Relaxed structures: Pb2Ti3O8

Biaxial strain was applied to Pb2Ti3O8 in the (010) plane. Positive strain is tensile. Indices refer to the conventional cell of the ordered crystal (C2/m). The atoms and the rest of the lattice relaxed, so that the only stress is the imposed one.

Pb2Ti3O8 (C2/m), relaxed in r2SCAN (our DFT code):
{"group": "C2/m", "cell": {"a": 12.413, "b": 6.006, "c": 5.145, "beta": 109.73}, "sites": [["O", "4i", 0.0855, 0, 0.3969], ["O", "4i", 0.0959, 0.5, 0.4614], ["O", "8j", 0.089, 0.228, 0.8911], ["Pb", "4i", 0.2023, 0.5, 0.1612], ["Ti", "2a", 0, 0, 0], ["Ti", "4h", 0, 0.2584, 0.5]]}

Pb2Ti3O8 (C2/m), relaxed in LDA (CP2K):
{"group": "C2/m", "cell": {"a": 11.968, "b": 5.935, "c": 5.079, "beta": 109.64}, "sites": [["O", "4i", 0.0879, 0, 0.3977], ["O", "4i", 0.0986, 0.5, 0.4616], ["O", "8j", 0.092, 0.2277, 0.8917], ["Pb", "4i", 0.2079, 0.5, 0.1627], ["Ti", "2a", 0, 0, 0], ["Ti", "4h", 0, 0.259, 0.5]]}

Pb2Ti3O8 (C2/m), +0.5% biaxial strain in the (010) plane, relaxed in r2SCAN (our DFT code):
{"group": "C2/m", "cell": {"a": 12.474, "b": 5.99, "c": 5.17, "beta": 109.74}, "sites": [["O", "4i", 0.0849, 0, 0.3962], ["O", "4i", 0.0954, 0.5, 0.4613], ["O", "8j", 0.0884, 0.2286, 0.8905], ["Pb", "4i", 0.2008, 0.5, 0.161], ["Ti", "2a", 0, 0, 0], ["Ti", "4h", 0, 0.2579, 0.5]]}

Pb2Ti3O8 (C2/m), +0.5% biaxial strain in the (010) plane, relaxed in PBEsol (our DFT code):
{"group": "C2/m", "cell": {"a": 12.174, "b": 5.989, "c": 5.155, "beta": 109.66}, "sites": [["O", "4i", 0.0874, 0, 0.3965], ["O", "4i", 0.0976, 0.5, 0.4627], ["O", "8j", 0.0912, 0.2264, 0.8898], ["Pb", "4i", 0.2077, 0.5, 0.1633], ["Ti", "2a", 0, 0, 0], ["Ti", "4h", 0, 0.2589, 0.5]]}

Pb2Ti3O8 (C2/m), +0.5% biaxial strain in the (010) plane, relaxed in LDA (CP2K):
{"group": "C2/m", "cell": {"a": 12.028, "b": 5.916, "c": 5.104, "beta": 109.64}, "sites": [["O", "4i", 0.0873, 0, 0.3968], ["O", "4i", 0.0982, 0.5, 0.4613], ["O", "8j", 0.0914, 0.2284, 0.8911], ["Pb", "4i", 0.2064, 0.5, 0.1625], ["Ti", "2a", 0, 0, 0], ["Ti", "4h", 0, 0.2585, 0.5]]}

Pb2Ti3O8 (C2/m), +1% biaxial strain in the (010) plane, relaxed in r2SCAN (our DFT code):
{"group": "C2/m", "cell": {"a": 12.536, "b": 5.974, "c": 5.196, "beta": 109.74}, "sites": [["O", "4i", 0.0842, 0, 0.3954], ["O", "4i", 0.095, 0.5, 0.4613], ["O", "8j", 0.0877, 0.2293, 0.89], ["Pb", "4i", 0.1991, 0.5, 0.1606], ["Ti", "2a", 0, 0, 0], ["Ti", "4h", 0, 0.2574, 0.5]]}

Pb2Ti3O8 (C2/m), +1% biaxial strain in the (010) plane, relaxed in PBEsol (our DFT code):
{"group": "C2/m", "cell": {"a": 12.234, "b": 5.97, "c": 5.18, "beta": 109.66}, "sites": [["O", "4i", 0.0867, 0, 0.3957], ["O", "4i", 0.0972, 0.5, 0.4625], ["O", "8j", 0.0906, 0.2271, 0.8893], ["Pb", "4i", 0.206, 0.5, 0.1631], ["Ti", "2a", 0, 0, 0], ["Ti", "4h", 0, 0.2583, 0.5]]}

Pb2Ti3O8 (C2/m), +1% biaxial strain in the (010) plane, relaxed in LDA (CP2K):
{"group": "C2/m", "cell": {"a": 12.088, "b": 5.898, "c": 5.13, "beta": 109.64}, "sites": [["O", "4i", 0.0867, 0, 0.3959], ["O", "4i", 0.0978, 0.5, 0.4611], ["O", "8j", 0.0908, 0.229, 0.8906], ["Pb", "4i", 0.2048, 0.5, 0.1622], ["Ti", "2a", 0, 0, 0], ["Ti", "4h", 0, 0.258, 0.5]]}

Pb2Ti3O8 (C2/m), +1.5% biaxial strain in the (010) plane, relaxed in r2SCAN (our DFT code):
{"group": "C2/m", "cell": {"a": 12.598, "b": 5.959, "c": 5.222, "beta": 109.74}, "sites": [["O", "4i", 0.0836, 0, 0.3946], ["O", "4i", 0.0946, 0.5, 0.4612], ["O", "8j", 0.087, 0.2299, 0.8894], ["Pb", "4i", 0.1974, 0.5, 0.1602], ["Ti", "2a", 0, 0, 0], ["Ti", "4h", 0, 0.257, 0.5]]}

Pb2Ti3O8 (C2/m), +1.5% biaxial strain in the (010) plane, relaxed in PBEsol (our DFT code):
{"group": "C2/m", "cell": {"a": 12.295, "b": 5.953, "c": 5.206, "beta": 109.66}, "sites": [["O", "4i", 0.0861, 0, 0.395], ["O", "4i", 0.0968, 0.5, 0.4624], ["O", "8j", 0.0899, 0.2278, 0.8888], ["Pb", "4i", 0.2043, 0.5, 0.1627], ["Ti", "2a", 0, 0, 0], ["Ti", "4h", 0, 0.2578, 0.5]]}

Pb2Ti3O8 (C2/m), +1.5% biaxial strain in the (010) plane, relaxed in LDA (CP2K):
{"group": "C2/m", "cell": {"a": 12.148, "b": 5.881, "c": 5.155, "beta": 109.64}, "sites": [["O", "4i", 0.086, 0, 0.3951], ["O", "4i", 0.0974, 0.5, 0.461], ["O", "8j", 0.0901, 0.2297, 0.89], ["Pb", "4i", 0.2032, 0.5, 0.1617], ["Ti", "2a", 0, 0, 0], ["Ti", "4h", 0, 0.2575, 0.5]]}

Pb2Ti3O8 (C2/m), +1.5% biaxial strain in the (010) plane, other dimensions held, relaxed in r2SCAN (our DFT code):
{"group": "C2/m", "cell": {"a": 12.598, "b": 6.006, "c": 5.222, "beta": 109.74}, "sites": [["O", "4i", 0.0834, 0, 0.3948], ["O", "4i", 0.0942, 0.5, 0.4606], ["O", "8j", 0.0868, 0.2292, 0.8892], ["Pb", "4i", 0.1966, 0.5, 0.1584], ["Ti", "2a", 0, 0, 0], ["Ti", "4h", 0, 0.2571, 0.5]]}

Pb2Ti3O8 (C2/m), +1.5% biaxial strain in the (010) plane, other dimensions held, relaxed in PBEsol (our DFT code):
{"group": "C2/m", "cell": {"a": 12.295, "b": 6.009, "c": 5.206, "beta": 109.66}, "sites": [["O", "4i", 0.0858, 0, 0.3952], ["O", "4i", 0.0962, 0.5, 0.4615], ["O", "8j", 0.0897, 0.227, 0.8885], ["Pb", "4i", 0.2033, 0.5, 0.1606], ["Ti", "2a", 0, 0, 0], ["Ti", "4h", 0, 0.2579, 0.5]]}

Pb2Ti3O8 (C2/m), +1.5% biaxial strain in the (010) plane, other dimensions held, relaxed in LDA (CP2K):
{"group": "C2/m", "cell": {"a": 12.148, "b": 5.935, "c": 5.155, "beta": 109.64}, "sites": [["O", "4i", 0.0858, 0, 0.3954], ["O", "4i", 0.0968, 0.5, 0.46], ["O", "8j", 0.09, 0.2289, 0.8898], ["Pb", "4i", 0.2023, 0.5, 0.1598], ["Ti", "2a", 0, 0, 0], ["Ti", "4h", 0, 0.2576, 0.5]]}
